Relaxed surfaces of Cs2NiTe2 (Pnnm)

Miller indices refer to the conventional cell with roughly a = 13.9 Å, b = 6.8 Å, c = 3.9 Å. A slab's termination, or an adsorbate's site, needn't be the most stable one. Unless it was free, the lattice is the bulk crystal's, which may come from another functional.

A (100) slab (4 Cs, 2 Ni and 4 Te atoms), relaxed in r2SCAN+rVV10:
10
Lattice="3.8855 0 0 0 6.6897 0 0 0 27.473" pbc="T T F"
Cs 0 2.496 8.225
Te 1.943 5.754 8.773
Ni 0 6.679 10.141
Te 1.943 0.951 11.479
Cs 0 4.189 12.132
Cs 1.943 0.844 15.341
Te 0 4.296 15.994
Ni 1.943 3.334 17.332
Te 0 2.409 18.7
Cs 1.943 5.841 19.248

A (701) slab (24 Cs, 12 Ni and 24 Te atoms), relaxed in r2SCAN+rVV10 with the first 20 atoms held:
60
Lattice="6.6897 0 0 0 30.7499 0 0 0 26.0244" pbc="T T F"
Te 4.279 9.588 11.815
Te 5.756 24.963 11.815
Cs 4.169 0.914 12.027
Cs 5.866 16.289 12.027
Ni 3.345 11.938 12.106
Ni 0 27.313 12.106
Cs 0.824 7.587 12.185
Cs 2.521 22.962 12.185
Te 2.411 14.288 12.396
Te 0.934 29.663 12.396
Te 4.279 6.152 13.628
Te 5.756 21.527 13.628
Cs 5.866 12.853 13.84
Cs 4.169 28.228 13.84
Ni 3.345 8.501 13.919
Ni 0 23.876 13.919
Cs 0.824 4.15 13.997
Cs 2.521 19.525 13.997
Te 2.411 10.851 14.209
Te 0.934 26.226 14.209
Te 6.025 1.437 8.314
Cs 4.097 7.989 8.257
Cs 0.648 15.091 8.277
Te 4.009 16.812 8.314
Cs 5.937 23.363 8.257
Cs 2.696 30.466 8.277
Te 0.723 6.036 8.732
Te 2.622 21.411 8.732
Ni 0.353 3.604 8.936
Ni 2.992 18.979 8.936
Te 4.206 13.028 9.916
Te 5.829 28.403 9.916
Cs 3.987 4.407 10.036
Cs 6.048 19.782 10.036
Ni 3.27 15.354 10.304
Ni 0.075 30.729 10.304
Cs 0.809 11.2 10.361
Cs 2.536 26.575 10.361
Te 0.916 2.258 10.86
Te 2.429 17.633 10.86
Te 4.261 2.806 15.164
Te 5.774 18.181 15.164
Ni 3.42 5.085 15.721
Cs 5.881 9.239 15.664
Ni 6.615 20.46 15.721
Cs 4.153 24.614 15.664
Cs 0.642 0.657 15.989
Cs 2.703 16.032 15.989
Te 2.484 7.412 16.109
Te 0.861 22.787 16.109
Ni 3.698 1.46 17.089
Ni 6.337 16.835 17.089
Te 5.967 14.403 17.292
Te 4.068 29.778 17.292
Te 2.681 3.627 17.71
Cs 6.041 5.348 17.748
Te 0.664 19.002 17.71
Cs 3.993 20.723 17.748
Cs 2.593 12.451 17.767
Cs 0.752 27.826 17.767

A (031) slab (24 Cs, 12 Ni and 24 Te atoms), relaxed in r2SCAN+rVV10:
60
Lattice="13.4398 0 0 0 14.3451 0 0 0 26.5554" pbc="T T F"
Cs 13.051 2.311 7.723
Cs 6.331 4.861 7.723
Te 5.691 1.018 8.29
Te 12.411 6.154 8.29
Te 8.043 8.158 8.58
Cs 1.39 9.32 8.56
Cs 8.11 12.197 8.56
Te 1.323 13.36 8.58
Ni 3.34 0.458 8.707
Ni 10.06 6.715 8.707
Cs 9.112 1.926 9.934
Cs 2.392 5.247 9.934
Ni 13.351 0.175 10.386
Ni 6.631 6.998 10.386
Te 4.541 8.416 10.432
Te 11.261 13.101 10.432
Te 2.04 1.472 10.478
Te 8.76 5.701 10.478
Cs 11.358 9.157 10.607
Cs 4.638 12.361 10.607
Cs 5.569 1.937 11.969
Cs 12.289 5.236 11.969
Te 12.174 1.402 12.226
Te 5.454 5.771 12.226
Ni 10.054 0.027 12.31
Ni 3.334 7.146 12.31
Te 1.218 8.529 12.441
Cs 7.894 9.14 12.423
Cs 1.174 12.377 12.423
Te 7.938 12.988 12.441
Te 8.831 1.357 14.115
Cs 2.155 1.968 14.133
Cs 8.875 5.205 14.133
Te 2.112 5.816 14.115
Ni 13.436 7.199 14.246
Ni 6.716 14.318 14.246
Te 11.316 8.574 14.329
Te 4.596 12.943 14.329
Cs 4.481 9.109 14.586
Cs 11.201 12.408 14.586
Cs 12.131 1.984 15.948
Cs 5.411 5.188 15.948
Te 5.509 1.244 16.123
Te 12.229 5.929 16.123
Te 8.009 8.645 16.078
Te 1.29 12.873 16.078
Ni 10.139 7.347 16.17
Ni 3.419 14.17 16.17
Cs 0.937 9.098 16.621
Cs 7.657 12.419 16.621
Ni 6.71 7.63 17.849
Ni 13.43 13.887 17.849
Te 2.007 0.985 17.975
Cs 8.66 2.148 17.996
Cs 1.94 5.025 17.996
Te 8.726 6.187 17.975
Te 4.359 8.191 18.265
Te 11.079 13.327 18.265
Cs 10.439 9.484 18.832
Cs 3.719 12.034 18.832
